Relaxed structures from a DFT study of interstitial H in amorphous In-Ga oxide (In:Ga = 1:2)

They can include metastable forms and reference structures, such as a clean host or a free molecule. Learned potentials proposed many of the starting structures, and made any amorphous part.

A periodic cell (Ga48HIn24O108, charge -1), relaxed in HSE06:
181
Lattice="12.9683 0 0 0 12.9683 0 0 0 12.9683" pbc="T T T"
O 11.024 10.198 0.105
O 6.49 12.432 0.096
O 6.859 4.863 0.241
In 10.178 2.834 0.312
In 8.681 5.935 0.265
O 10.327 7.195 0.556
O 3.536 11.171 0.577
Ga 4.416 2.471 0.743
In 3.773 5.83 0.724
Ga 4.764 12.49 0.684
O 12.273 5.042 0.759
Ga 1.239 11.72 0.811
Ga 7.959 0.332 0.921
O 9.265 11.983 0.904
O 5.367 8.897 0.992
Ga 0.9 4.221 1.135
O 1.075 9.91 1.059
Ga 12.592 1.203 1.207
O 12.422 12.307 1.178
Ga 7.298 9.075 1.354
O 1.696 0.366 1.484
O 6.058 2.208 1.633
Ga 7.061 3.759 1.627
Ga 11.733 6.59 1.575
O 8.957 4.039 1.656
Ga 11.032 11.181 1.717
O 10.841 1.601 1.814
O 7.717 7.208 1.767
O 3.08 7.511 1.905
O 0.485 2.693 2.091
O 3.324 2.519 2.222
O 2.074 5.114 2.212
O 4.88 5.245 2.372
Ga 4.407 8.575 2.549
O 8.791 9.376 2.544
O 4.56 12.942 2.492
O 0.085 7.338 2.575
O 6.561 10.694 2.57
O 7.909 0.474 2.804
Ga 2.854 0.835 2.778
Ga 0.477 9.309 2.787
O 11.68 9.767 2.916
O 10.461 6.244 3.032
Ga 1.809 6.804 3.158
Ga 8.968 7.646 3.172
In 8.381 11.334 3.311
O 7.02 4.23 3.411
O 10.408 11.899 3.376
Ga 5.177 11.434 3.49
In 3.533 4.128 3.607
Ga 6.152 5.933 3.632
O 1.214 10.985 3.56
In 10.274 1.034 3.691
In 6.114 1.356 3.682
In 9.078 4.566 3.71
O 4.006 10.055 3.668
O 5.528 7.755 3.773
Ga 0.287 2.66 3.942
O 1.678 8.496 4.018
O 12.455 1.037 4.172
O 7.999 6.438 4.338
O 2.455 0.482 4.529
O 9.935 2.931 4.484
O 12.401 4.128 4.598
O 4.421 2.445 4.711
O 2.458 5.715 4.662
Ga 11.257 6.566 4.708
Ga 2.34 10.046 4.787
O 5.732 12.53 4.818
O 10.041 8.009 4.904
In 10.923 10.058 4.862
In 0.594 12.443 4.905
O 1.839 3.116 4.974
O 5.072 5.246 5.037
O 8.916 10.602 5.214
O 7.094 2.227 5.283
O 12.929 6.547 5.318
O 9.626 0.497 5.641
Ga 0.891 4.868 5.581
In 5.327 8.633 5.623
O 10.178 5.506 5.813
Ga 2.995 1.719 5.858
In 5.662 3.521 6.04
Ga 8.775 6.846 6.117
O 3.375 9.193 6.09
O 12.456 9.201 6.079
In 10.939 3.532 6.236
Ga 3.63 5.974 6.242
O 1.528 11.112 6.238
O 11.89 11.76 6.252
Ga 8.284 1.488 6.427
O 7.477 8.238 6.445
O 6.084 10.351 6.53
Ga 7.897 10.044 6.578
Ga 0.485 7.715 6.665
Ga 10.947 0.254 6.877
In 5.445 12.278 6.933
O 11.909 1.823 7.01
O 1.926 6.45 7.019
O 4.857 7.15 6.992
O 3.802 4.302 7.093
O 4.371 1.097 7.178
O 0.188 4.14 7.211
O 7.737 5.734 7.226
O 1.72 1.18 7.258
O 9.161 2.851 7.296
O 7.392 0.153 7.376
Ga 0.019 10.544 7.371
Ga 2.95 9.725 7.777
O 3.592 11.45 7.939
O 6.132 3.231 8.016
O 9.652 7.745 8.026
Ga 0.459 2.373 8.053
O 1.235 9.023 8.063
O 8.763 10.575 8.113
O 12.519 6.897 8.153
In 6.6 7.206 8.161
Ga 2.302 12.716 8.373
In 8.026 4.115 8.475
O 10.12 12.955 8.507
Ga 4.631 4.514 8.725
In 1.199 5.379 8.688
Ga 10.798 6.567 8.813
Ga 9.99 9.398 8.819
O 11.784 9.739 8.752
Ga 8.294 12.326 8.801
O 0.747 11.739 8.861
O 10.044 4.929 9.003
O 6.121 11.698 9.14
In 5.009 1.526 9.16
O 3.985 8.965 9.164
H 8.195 1.249 9.422
O 1.405 3.392 9.431
O 5.881 5.718 9.359
Ga 0.024 8.362 9.516
O 12.645 1.465 9.624
O 3.16 5.468 9.584
O 6.76 8.731 9.619
Ga 5.424 10.054 9.574
O 3.173 0.491 9.857
Ga 10.971 0.743 9.967
O 4.521 3.271 10.074
O 1.21 7.037 10.27
In 3.365 7.35 10.441
O 7.659 3.735 10.493
Ga 10.41 4.024 10.542
O 11.507 7.22 10.453
O 10.062 2.201 10.645
O 12.271 4.263 10.648
O 9.562 9.266 10.647
Ga 0.06 11.479 10.597
O 8.246 12.02 10.681
O 6.184 1.024 10.777
Ga 7.941 1.933 10.88
O 11.329 12.158 10.916
Ga 0.131 2.599 11.029
O 0.227 9.641 10.998
In 2.856 3.841 11.091
Ga 7.84 8.516 11.134
Ga 6.421 12.188 11.125
In 6.253 5.236 11.328
O 7.871 6.744 11.431
O 5.286 10.614 11.352
Ga 2.544 0.578 11.586
In 12.913 5.893 11.741
O 1.753 2.201 11.838
O 4.596 6.516 11.899
O 1.337 12.141 11.869
O 2.92 8.771 11.976
In 9.549 11.137 11.991
In 11.044 8.451 12.083
O 9.929 4.57 12.18
O 1.689 4.936 12.496
Ga 1.171 8.943 12.478
O 12.146 2.118 12.587
O 7.857 9.577 12.621
O 3.998 0.922 12.736
O 8.395 1.697 12.725
O 4.224 3.952 12.739
Ga 4.307 9.757 12.69
O 12.911 7.638 12.84

A periodic cell (Ga48HIn24O108, charge +1), relaxed in r2SCAN:
181
Lattice="12.9683 0 0 0 12.9683 0 0 0 12.9683" pbc="T T T"
O 6.528 12.518 0.048
O 10.88 10.235 0.064
O 6.89 4.729 0.203
In 8.628 5.922 0.261
In 10.386 3.029 0.536
O 10.27 7.196 0.531
O 3.498 11.213 0.607
Ga 4.453 2.496 0.733
In 3.714 5.862 0.703
Ga 4.799 12.497 0.687
O 12.173 4.965 0.782
Ga 1.371 11.692 0.76
O 12.413 12.272 0.89
Ga 7.947 0.444 1.004
O 5.255 8.896 0.996
O 9.152 11.979 1.017
Ga 0.874 4.216 1.119
O 1.056 9.901 1.057
Ga 12.666 1.159 1.202
Ga 7.139 9.002 1.429
O 1.627 0.347 1.537
O 6.096 2.164 1.615
Ga 11.682 6.585 1.563
Ga 7.121 3.713 1.65
O 8.998 4.121 1.745
Ga 11.096 11.185 1.69
O 7.584 7.125 1.812
O 10.919 1.556 1.858
O 2.979 7.54 1.862
O 0.496 2.691 2.078
O 3.334 2.531 2.191
O 2.059 5.121 2.171
O 4.875 5.276 2.311
O 8.714 9.325 2.486
O 6.521 10.733 2.499
O 4.562 12.963 2.484
O 0.032 7.314 2.587
Ga 4.274 8.611 2.555
Ga 2.854 0.858 2.774
Ga 0.454 9.308 2.79
O 11.638 9.716 2.838
O 7.946 0.528 2.881
O 10.425 6.264 3.021
Ga 1.758 6.796 3.148
Ga 8.951 7.626 3.156
In 8.4 11.33 3.211
O 6.973 4.207 3.432
O 10.475 11.889 3.36
Ga 6.165 6.008 3.51
Ga 5.168 11.453 3.492
In 3.541 4.162 3.58
O 1.119 10.994 3.605
In 10.271 1.014 3.745
In 6.117 1.394 3.715
O 5.502 7.83 3.707
O 3.946 10.114 3.664
In 9.041 4.565 3.822
Ga 0.277 2.672 3.931
O 1.673 8.505 3.994
O 12.462 1.045 4.188
O 7.97 6.449 4.331
O 2.498 0.496 4.532
O 9.918 2.899 4.545
O 12.386 4.141 4.579
O 2.437 5.732 4.632
O 4.454 2.506 4.711
Ga 11.248 6.584 4.683
Ga 2.301 10.067 4.791
In 10.938 10.078 4.831
O 5.771 12.54 4.814
O 10.028 8.026 4.907
O 1.839 3.139 4.963
O 5.062 5.361 4.968
In 0.621 12.502 4.985
O 8.904 10.611 5.142
O 7.114 2.244 5.326
O 12.912 6.551 5.311
Ga 0.879 4.875 5.575
In 5.295 8.628 5.602
O 9.572 0.431 5.703
Ga 3.021 1.778 5.839
O 10.15 5.498 5.783
In 5.754 3.68 5.957
Ga 8.759 6.852 6.101
O 3.329 9.164 6.074
O 12.473 9.212 6.065
Ga 3.609 5.998 6.207
In 10.961 3.532 6.274
O 1.57 11.134 6.287
O 11.885 11.749 6.287
O 7.446 8.22 6.409
Ga 8.29 1.508 6.479
Ga 7.898 10.008 6.489
O 6.088 10.353 6.523
Ga 0.478 7.713 6.653
Ga 10.902 0.205 6.931
In 5.469 12.284 6.905
O 11.878 1.764 7.025
O 3.823 4.309 7.035
O 1.891 6.407 7.002
O 4.804 7.172 7.014
O 7.662 5.702 7.132
O 4.307 1.039 7.18
O 1.703 1.178 7.216
O 0.128 4.111 7.204
O 9.188 2.836 7.371
Ga 0.024 10.54 7.372
O 7.358 0.292 7.578
Ga 2.936 9.722 7.762
Ga 0.429 2.336 8.036
O 6.14 3.241 7.956
O 9.6 7.711 8.029
O 3.689 11.405 7.973
O 12.489 6.893 8.142
In 6.569 7.208 8.138
O 1.216 9.011 8.071
O 8.75 10.507 8.055
Ga 2.442 12.759 8.297
In 8.005 4.159 8.459
O 10.088 12.846 8.594
Ga 4.613 4.53 8.683
In 1.156 5.354 8.685
Ga 10.773 6.544 8.803
Ga 9.967 9.359 8.834
O 11.762 9.753 8.785
O 0.848 11.755 8.832
Ga 8.24 12.152 8.806
O 10.011 4.913 8.998
In 5.162 1.602 9.06
O 3.94 8.973 9.177
O 6.217 11.669 9.188
O 5.89 5.698 9.337
O 1.384 3.352 9.43
Ga 0.004 8.339 9.51
O 12.579 1.473 9.619
O 3.137 5.444 9.559
O 6.687 8.73 9.615
Ga 5.362 10.077 9.591
O 3.327 0.521 9.803
Ga 10.934 0.748 9.965
O 4.587 3.293 10.075
O 1.173 7.007 10.277
O 11.469 7.212 10.446
In 3.333 7.345 10.414
O 9.817 2.122 10.488
O 7.655 3.772 10.485
Ga 10.333 3.968 10.529
Ga 0.296 11.419 10.547
O 6.541 1.092 10.572
O 12.195 4.201 10.625
O 9.455 9.231 10.658
O 8.33 12.091 10.716
Ga 0.155 2.585 11.015
O 0.221 9.612 11.022
In 2.86 3.82 11.065
Ga 7.75 8.406 11.099
Ga 6.457 12.253 11.096
O 11.582 12.255 11.057
Ga 7.99 2.12 11.169
In 6.144 5.161 11.335
O 7.809 6.653 11.406
O 5.226 10.71 11.36
Ga 2.658 0.589 11.509
In 12.828 5.855 11.715
O 1.778 2.154 11.821
O 1.496 12.115 11.822
O 4.567 6.528 11.882
O 2.893 8.782 11.959
H 11.722 12.434 12.019
In 11.026 8.472 12.063
O 9.886 4.524 12.171
In 9.125 10.915 12.213
O 1.613 4.892 12.455
Ga 1.158 8.873 12.512
O 12.142 2.075 12.558
O 7.652 9.447 12.63
O 4.086 0.937 12.688
O 4.231 3.97 12.708
Ga 4.256 9.791 12.676
O 8.481 1.848 12.922
O 12.862 7.594 12.859

A periodic cell (Ga48HIn24O108, charge +1), relaxed in HSE06:
181
Lattice="12.9683 0 0 0 12.9683 0 0 0 12.9683" pbc="T T T"
O 6.504 12.529 0.031
O 10.877 10.234 0.056
O 6.875 4.756 0.209
In 8.641 5.916 0.276
In 10.321 2.982 0.526
O 10.291 7.184 0.516
O 3.501 11.216 0.582
In 3.753 5.848 0.73
Ga 4.78 12.507 0.672
Ga 4.428 2.497 0.755
O 12.192 4.998 0.772
Ga 1.352 11.703 0.751
O 12.405 12.282 0.889
Ga 7.927 0.422 0.994
O 5.28 8.906 1.007
O 1.058 9.911 1.043
O 9.139 11.975 0.994
Ga 0.87 4.233 1.121
Ga 12.648 1.172 1.184
Ga 7.173 9.001 1.416
O 1.616 0.343 1.545
O 6.071 2.192 1.64
Ga 11.691 6.59 1.565
Ga 7.074 3.752 1.668
O 8.968 4.115 1.742
Ga 11.098 11.185 1.682
O 7.628 7.143 1.791
O 10.911 1.563 1.862
O 3.026 7.514 1.891
O 0.481 2.697 2.063
O 3.319 2.514 2.215
O 2.065 5.118 2.177
O 4.881 5.242 2.349
O 8.728 9.324 2.5
O 6.54 10.719 2.523
O 4.554 12.948 2.473
O 0.056 7.326 2.565
Ga 4.316 8.595 2.567
Ga 2.85 0.836 2.779
Ga 0.473 9.304 2.779
O 7.914 0.504 2.865
O 11.665 9.744 2.854
O 10.432 6.268 3.022
Ga 1.772 6.793 3.151
Ga 8.946 7.618 3.16
In 8.408 11.322 3.211
O 10.459 11.895 3.335
O 6.981 4.21 3.454
Ga 5.174 11.448 3.483
In 3.519 4.14 3.593
Ga 6.142 5.969 3.591
O 1.155 10.979 3.581
In 10.277 1.006 3.739
In 6.112 1.383 3.716
O 5.503 7.795 3.744
O 3.969 10.095 3.662
In 9.039 4.563 3.807
Ga 0.272 2.651 3.913
O 1.675 8.496 4
O 12.457 1.029 4.185
O 7.971 6.443 4.337
O 2.47 0.483 4.531
O 9.896 2.89 4.519
O 12.37 4.106 4.579
O 2.421 5.709 4.648
O 4.425 2.482 4.718
Ga 11.237 6.563 4.694
In 10.938 10.049 4.829
Ga 2.318 10.055 4.785
O 5.725 12.55 4.809
O 1.825 3.119 4.943
O 10.027 8.006 4.913
In 0.605 12.462 4.938
O 5.042 5.306 5.007
O 8.93 10.604 5.139
O 7.079 2.224 5.34
O 12.903 6.529 5.317
Ga 0.863 4.846 5.551
In 5.309 8.645 5.61
O 9.588 0.45 5.696
Ga 2.997 1.749 5.838
O 10.139 5.473 5.771
In 5.687 3.609 5.999
Ga 8.763 6.85 6.109
O 3.358 9.193 6.079
O 12.463 9.202 6.063
In 10.94 3.505 6.238
Ga 3.604 5.994 6.225
O 1.552 11.125 6.253
O 11.889 11.751 6.276
O 7.457 8.224 6.423
Ga 8.282 1.497 6.47
Ga 7.919 10.008 6.486
O 6.117 10.373 6.48
Ga 0.475 7.707 6.649
Ga 10.918 0.212 6.92
In 5.467 12.283 6.901
O 11.881 1.783 7.023
O 1.917 6.469 7.019
O 4.824 7.174 6.988
O 3.805 4.321 7.077
O 4.336 1.051 7.181
O 1.726 1.208 7.248
O 0.169 4.125 7.192
O 7.696 5.728 7.184
O 9.174 2.838 7.35
Ga 0.029 10.538 7.356
O 7.37 0.261 7.557
Ga 2.944 9.725 7.767
O 3.672 11.422 7.943
Ga 0.435 2.368 8.039
O 6.135 3.257 7.982
O 9.643 7.715 8.021
O 12.507 6.891 8.148
In 6.562 7.204 8.133
O 1.219 9.034 8.063
O 8.768 10.502 8.053
Ga 2.435 12.764 8.309
In 8.018 4.151 8.455
O 10.091 12.864 8.579
Ga 4.606 4.539 8.717
In 1.189 5.378 8.665
Ga 10.792 6.543 8.813
Ga 9.988 9.355 8.829
O 11.776 9.759 8.777
O 0.847 11.773 8.822
Ga 8.248 12.143 8.796
O 10.008 4.925 9.024
In 5.134 1.61 9.072
O 3.949 8.974 9.182
O 6.218 11.643 9.184
O 1.355 3.399 9.445
O 5.864 5.726 9.354
Ga 0.019 8.352 9.503
O 12.561 1.516 9.612
O 3.136 5.457 9.586
O 6.7 8.707 9.618
Ga 5.383 10.052 9.61
O 3.325 0.511 9.811
Ga 10.927 0.771 9.947
O 4.545 3.281 10.077
O 1.187 7.026 10.272
O 11.487 7.233 10.443
In 3.34 7.349 10.434
O 6.544 1.079 10.538
O 9.801 2.133 10.479
O 7.628 3.777 10.473
Ga 10.33 3.977 10.548
Ga 0.3 11.434 10.534
O 12.177 4.224 10.669
O 9.473 9.229 10.653
O 8.328 12.072 10.704
Ga 0.133 2.61 11.02
O 0.248 9.634 11.003
O 11.593 12.282 11.034
In 2.847 3.835 11.08
Ga 7.778 8.409 11.094
Ga 6.461 12.244 11.08
Ga 7.971 2.128 11.154
In 6.183 5.221 11.337
O 7.836 6.665 11.427
O 5.248 10.691 11.366
Ga 2.644 0.605 11.509
In 12.857 5.878 11.712
O 1.758 2.164 11.801
O 1.485 12.133 11.82
O 4.566 6.522 11.902
O 2.909 8.779 11.972
H 11.728 12.466 11.989
In 11.032 8.47 12.067
O 9.845 4.487 12.19
In 9.134 10.918 12.201
O 1.604 4.891 12.456
Ga 1.166 8.896 12.492
O 12.109 2.071 12.55
O 7.674 9.451 12.62
O 4.063 0.952 12.696
O 4.194 3.966 12.736
Ga 4.271 9.789 12.687
O 12.873 7.62 12.835
O 8.455 1.822 12.903

A periodic cell (Ga48HIn24O108, charge +1), relaxed in r2SCAN:
181
Lattice="12.9683 0 0 0 12.9683 0 0 0 12.9683" pbc="T T T"
O 11.054 10.205 0.124
O 6.598 12.554 0.057
O 6.835 4.855 0.222
In 8.651 6.003 0.275
In 10.378 3.135 0.519
O 10.322 7.233 0.53
O 3.574 11.224 0.583
Ga 4.45 2.475 0.728
Ga 4.881 12.488 0.703
In 3.897 5.9 0.753
Ga 1.261 11.704 0.808
O 12.107 4.964 0.871
O 9.32 12.03 0.906
Ga 8.079 0.426 0.958
O 5.355 8.903 0.958
O 1.081 9.888 1.056
Ga 0.808 4.205 1.151
O 12.448 12.298 1.208
Ga 12.546 1.181 1.264
Ga 7.281 9.143 1.325
O 1.744 0.412 1.36
O 6.076 2.239 1.619
Ga 11.7 6.63 1.591
Ga 7.089 3.795 1.65
O 8.975 4.226 1.71
O 7.679 7.271 1.744
Ga 11.034 11.172 1.741
O 10.819 1.631 1.838
O 3.093 7.547 1.879
O 2.091 5.158 2.044
O 0.478 2.672 2.138
O 3.297 2.522 2.164
O 4.933 5.228 2.376
O 6.541 10.788 2.446
O 4.579 0.017 2.491
Ga 4.404 8.623 2.538
O 8.776 9.43 2.527
O 0.089 7.34 2.562
Ga 2.84 0.84 2.749
O 7.971 0.54 2.835
Ga 0.468 9.315 2.791
O 11.663 9.743 2.919
O 10.44 6.335 3.045
Ga 1.814 6.816 3.114
Ga 8.946 7.698 3.155
In 8.354 11.377 3.316
O 10.415 11.902 3.401
O 7.016 4.207 3.459
O 1.206 11.017 3.549
Ga 5.185 11.462 3.473
In 3.51 4.129 3.56
Ga 6.167 5.966 3.641
In 10.222 1.039 3.724
In 6.131 1.402 3.672
O 5.526 7.788 3.748
O 4.019 10.087 3.689
In 9.074 4.612 3.805
Ga 0.269 2.657 3.999
O 1.697 8.513 3.988
O 12.427 1.031 4.161
O 7.973 6.486 4.314
O 2.447 0.503 4.506
O 9.927 2.933 4.522
O 2.445 5.717 4.585
O 4.425 2.467 4.669
O 12.398 4.129 4.661
Ga 11.233 6.634 4.722
Ga 2.322 10.069 4.782
O 5.851 12.519 4.789
O 10.001 8.059 4.947
In 10.909 10.096 4.873
In 0.578 12.465 4.931
O 1.839 3.135 5.004
O 5.056 5.303 5.029
O 8.872 10.628 5.206
O 7.093 2.228 5.311
O 12.91 6.562 5.307
Ga 0.892 4.894 5.636
In 5.272 8.63 5.614
O 9.54 0.451 5.667
Ga 2.992 1.753 5.844
O 10.139 5.517 5.788
In 5.681 3.573 5.992
Ga 8.749 6.881 6.113
O 3.314 9.164 6.08
O 12.482 9.208 6.064
Ga 3.612 5.953 6.217
In 10.938 3.537 6.283
O 1.539 11.147 6.264
O 11.857 11.737 6.269
O 7.408 8.232 6.413
Ga 8.266 1.506 6.474
Ga 7.857 10.014 6.536
O 6.045 10.349 6.574
Ga 0.479 7.708 6.658
Ga 10.882 0.215 6.884
In 5.44 12.292 6.875
O 11.879 1.76 6.996
O 1.858 6.302 6.97
O 4.767 7.166 7.027
O 4.343 1.083 7.131
O 3.804 4.264 7.064
O 7.636 5.74 7.123
O 1.705 1.167 7.266
O 9.162 2.847 7.346
O 0.156 4.071 7.287
Ga 0.023 10.535 7.373
O 7.308 0.307 7.557
Ga 2.955 9.698 7.781
O 3.651 11.41 7.94
O 6.131 3.214 7.99
O 9.607 7.73 7.994
Ga 0.397 2.293 8.075
O 12.488 6.879 8.137
In 6.545 7.229 8.146
O 1.246 8.963 8.068
O 8.741 10.521 8.072
Ga 2.35 12.689 8.319
In 7.975 4.177 8.415
O 10.014 12.94 8.504
Ga 4.613 4.479 8.709
In 1.134 5.323 8.739
O 11.79 9.727 8.746
Ga 10.759 6.547 8.785
Ga 9.994 9.377 8.792
Ga 8.232 12.194 8.773
O 9.949 4.94 8.946
O 0.791 11.71 8.865
In 5.155 1.532 9.067
O 3.978 8.968 9.185
O 6.208 11.696 9.196
O 5.902 5.671 9.315
Ga 0.008 8.311 9.509
O 1.375 3.3 9.575
O 3.142 5.425 9.565
O 6.732 8.75 9.621
Ga 5.401 10.084 9.596
O 12.556 1.469 9.658
O 3.31 0.439 9.797
Ga 10.909 0.681 9.961
O 4.548 3.218 10.073
O 1.163 6.959 10.284
O 11.45 7.195 10.434
In 3.314 7.343 10.413
O 9.807 2.1 10.491
O 7.741 3.809 10.487
Ga 10.21 3.967 10.48
O 12.079 4.211 10.502
O 6.538 1.089 10.586
O 9.564 9.296 10.623
Ga 0.077 11.421 10.585
O 8.361 12.15 10.664
O 11.358 12.13 10.918
Ga 0.107 2.674 11.012
O 0.17 9.568 11.021
In 2.874 3.821 11.077
Ga 7.842 8.562 11.117
Ga 6.528 12.229 11.13
Ga 7.988 2.111 11.154
In 6.278 5.296 11.3
O 7.861 6.786 11.419
O 5.266 10.704 11.364
Ga 2.749 0.301 11.515
In 12.678 5.791 11.719
O 1.803 1.916 11.834
O 1.415 12.008 11.839
O 4.575 6.504 11.856
O 2.907 8.776 11.959
In 9.583 11.152 11.994
O 9.929 4.631 12.135
In 11.077 8.483 12.055
O 1.29 4.49 12.314
Ga 1.158 8.872 12.499
O 12.215 2.188 12.624
O 7.845 9.659 12.586
O 4.133 0.901 12.661
Ga 4.286 9.783 12.675
H 1.686 1.853 12.8
O 4.111 3.97 12.763
O 12.917 7.527 12.84
O 8.47 1.92 12.925

A periodic cell (Ga48HIn24O108, charge +1), relaxed in HSE06:
181
Lattice="12.9683 0 0 0 12.9683 0 0 0 12.9683" pbc="T T T"
O 6.587 12.556 0.039
O 11.056 10.207 0.112
O 6.817 4.878 0.23
In 8.655 5.999 0.29
In 10.311 3.098 0.509
O 10.336 7.217 0.516
O 3.592 11.233 0.541
Ga 4.431 2.478 0.749
Ga 4.875 12.503 0.687
In 3.915 5.881 0.773
Ga 1.23 11.722 0.795
Ga 8.068 0.402 0.95
O 12.122 4.993 0.851
O 9.33 12.034 0.87
O 5.372 8.914 0.971
O 1.082 9.907 1.042
Ga 12.518 1.203 1.249
Ga 0.8 4.214 1.155
O 12.433 12.322 1.204
Ga 7.305 9.142 1.323
O 1.748 0.404 1.363
O 6.058 2.263 1.643
Ga 11.701 6.628 1.596
Ga 7.044 3.833 1.67
O 8.946 4.225 1.71
O 7.706 7.279 1.743
Ga 11.026 11.182 1.729
O 10.801 1.641 1.841
O 3.126 7.522 1.898
O 0.46 2.675 2.132
O 2.088 5.152 2.054
O 3.288 2.511 2.187
O 4.933 5.202 2.399
O 4.578 0.007 2.479
O 0.101 7.35 2.542
Ga 4.428 8.61 2.546
O 8.784 9.425 2.542
O 6.559 10.776 2.475
Ga 2.84 0.822 2.75
O 7.946 0.512 2.821
Ga 0.478 9.318 2.777
O 11.681 9.775 2.926
O 10.443 6.332 3.048
Ga 1.819 6.813 3.113
Ga 8.942 7.692 3.169
In 8.36 11.364 3.331
O 10.397 11.911 3.379
O 7.021 4.222 3.476
O 1.224 11.007 3.536
Ga 5.188 11.459 3.466
In 3.496 4.115 3.573
In 10.226 1.034 3.719
In 6.127 1.39 3.673
Ga 6.152 5.945 3.689
O 4.028 10.08 3.674
In 9.067 4.614 3.792
O 5.522 7.767 3.774
Ga 0.27 2.644 3.996
O 1.695 8.509 3.982
O 12.423 1.023 4.169
O 7.974 6.483 4.327
O 2.424 0.498 4.503
O 9.912 2.932 4.491
O 2.438 5.702 4.591
O 4.405 2.451 4.678
O 12.393 4.103 4.677
Ga 11.224 6.614 4.732
Ga 2.332 10.059 4.773
O 5.804 12.531 4.787
O 10.004 8.043 4.949
In 10.916 10.075 4.87
In 0.569 12.438 4.897
O 1.833 3.124 4.995
O 5.046 5.262 5.054
O 8.899 10.619 5.209
O 7.067 2.216 5.316
O 12.9 6.547 5.314
Ga 0.887 4.883 5.635
In 5.285 8.639 5.62
O 9.555 0.471 5.661
Ga 2.974 1.732 5.843
O 10.13 5.496 5.78
In 5.635 3.523 6.021
Ga 8.754 6.875 6.125
O 3.34 9.188 6.077
O 12.471 9.2 6.066
In 10.916 3.511 6.246
Ga 3.613 5.948 6.226
O 1.525 11.134 6.234
O 11.861 11.741 6.256
O 7.42 8.23 6.431
Ga 8.258 1.497 6.464
Ga 7.877 10.007 6.536
O 6.074 10.363 6.525
Ga 0.47 7.702 6.661
Ga 10.896 0.222 6.874
In 5.442 12.288 6.876
O 11.877 1.779 6.999
O 1.868 6.327 6.968
O 4.784 7.167 7.005
O 4.358 1.084 7.14
O 3.798 4.277 7.095
O 7.665 5.754 7.171
O 1.721 1.187 7.292
O 9.147 2.852 7.322
O 0.201 4.082 7.29
Ga 0.029 10.534 7.359
O 7.322 0.278 7.534
Ga 2.961 9.702 7.777
O 3.638 11.421 7.915
O 6.127 3.226 8.005
O 9.646 7.728 7.992
Ga 0.401 2.316 8.078
O 12.502 6.875 8.148
In 6.539 7.22 8.144
O 1.25 8.973 8.055
O 8.761 10.513 8.069
Ga 2.352 12.696 8.33
In 7.986 4.164 8.418
O 10.02 12.953 8.491
Ga 4.614 4.485 8.733
In 1.167 5.341 8.727
O 11.803 9.73 8.739
Ga 10.776 6.543 8.802
Ga 10.013 9.37 8.792
Ga 8.244 12.184 8.76
O 0.791 11.724 8.854
O 9.944 4.948 8.976
In 5.132 1.538 9.077
O 3.984 8.966 9.183
O 6.212 11.668 9.181
O 5.872 5.699 9.336
Ga 0.021 8.322 9.506
O 1.356 3.334 9.597
O 3.143 5.434 9.59
O 6.746 8.726 9.622
Ga 5.422 10.059 9.602
O 12.538 1.511 9.656
O 3.312 0.423 9.812
Ga 10.903 0.701 9.948
O 4.51 3.206 10.068
O 1.181 6.973 10.276
O 11.472 7.212 10.438
In 3.327 7.346 10.43
O 9.789 2.114 10.476
O 7.686 3.806 10.474
Ga 10.223 3.974 10.497
O 12.071 4.243 10.55
O 6.544 1.071 10.553
O 9.58 9.291 10.622
Ga 0.078 11.433 10.568
O 8.363 12.125 10.646
O 11.361 12.146 10.896
Ga 0.095 2.7 11.022
O 0.197 9.589 11.001
Ga 7.969 2.12 11.141
In 2.867 3.83 11.087
Ga 7.862 8.565 11.117
Ga 6.537 12.215 11.111
In 6.3 5.338 11.305
O 7.875 6.796 11.443
O 5.302 10.678 11.361
Ga 2.738 0.314 11.525
In 12.73 5.822 11.718
O 1.783 1.921 11.836
O 1.399 12.027 11.835
O 4.57 6.496 11.877
O 2.925 8.78 11.964
In 9.603 11.157 11.973
O 9.859 4.584 12.149
In 11.084 8.479 12.063
O 1.291 4.487 12.321
Ga 1.171 8.902 12.481
O 12.183 2.196 12.618
O 7.865 9.652 12.587
O 4.121 0.92 12.667
Ga 4.309 9.783 12.676
H 1.67 1.861 12.798
O 4.079 3.964 12.783
O 12.933 7.559 12.819
O 8.453 1.889 12.905
